Orthorhombic Hf4AuZn from first principles

Hf4AuZn was modelled from Hf4PdZn (Cmmm; itself a constructed crystal) by replacing Pd by Au.

Method
Structure relaxed by r2SCAN in our DFT code. Relaxed separately: the hybrid HSE06 (our DFT code), PBEsol (our DFT code) and the machine-learned potential MACE-MPA-0.

Computing times, on virtual CPUs of a shared AMD EPYC server
Method | k-points | One run
r2SCAN (our DFT code) | 9×9×8 | 95 s on 1 CPU
r2SCAN (GPAW) | 9×9×8 | not given
PBEsol (our DFT code) | 9×9×8 | 58 s on 1 CPU
r2SCAN (our DFT code, second run) | 9×9×8 | 74 s on 1 CPU
HISS (our DFT code) | 7×7×7 | 40 s on 8 CPUs
HSE06 (our DFT code) | 7×7×7 | 40 s on 8 CPUs
MACE-MPA-0 | n/a | under 1 s on 1 CPU
One run is the wall time to compute the 6-atom cell from scratch, at fixed geometry with those k-points, plus any analysis of its bands, orbitals and charges, which differs between methods.

HSE06 tends to make a metal's bands too wide and its moments too large, so a GGA is often nearer to measurement. The density of states is a broadened average over interpolated bands, and can be 20% or more from the value at the Fermi level itself.

Structure
data_Hf4AuZn
_symmetry_space_group_name_H-M 'Cmmm'
_symmetry_Int_Tables_number 65
_cell_length_a 4.547
_cell_length_b 11.572
_cell_length_c 4.551
_cell_angle_alpha 90
_cell_angle_beta 90
_cell_angle_gamma 90
loop_
_atom_site_label
_atom_site_fract_x
_atom_site_fract_y
_atom_site_fract_z
Zn1 0 0.5 0.5
Au1 0 0 0
Hf1 0 0.3396 0
Hf2 0 0.161 0.5

Properties
Formation energy (eV/atom): r2SCAN gives −0.328, HSE06 gives −0.325, PBEsol gives −0.313, MACE-MPA-0 gives −0.303
Volume per atom (Å³): r2SCAN gives 19.96, HSE06 gives 20.26, PBEsol gives 19.50, MACE-MPA-0 gives 20.00
Bulk modulus (GPa): PBEsol gives 133, MACE-MPA-0 gives 123
Density of states at E_F (states/eV per atom): r2SCAN gives 0.48, HSE06 gives 0.41, PBEsol gives 0.56
Shear modulus (GPa): PBEsol gives 61, MACE-MPA-0 gives 49
Debye temperature from elasticity (K): PBEsol gives 258, MACE-MPA-0 gives 235
Highest phonon at Γ (cm⁻¹): r2SCAN gives 165, HSE06 gives 167, PBEsol gives 163, MACE-MPA-0 gives 148

It has no band gap in r2SCAN, and the states at the Fermi level are mainly Hf d. It has none in HISS or HSE06 either.

Stability
At 0 K, r2SCAN finds no imaginary vibration at the zone centre.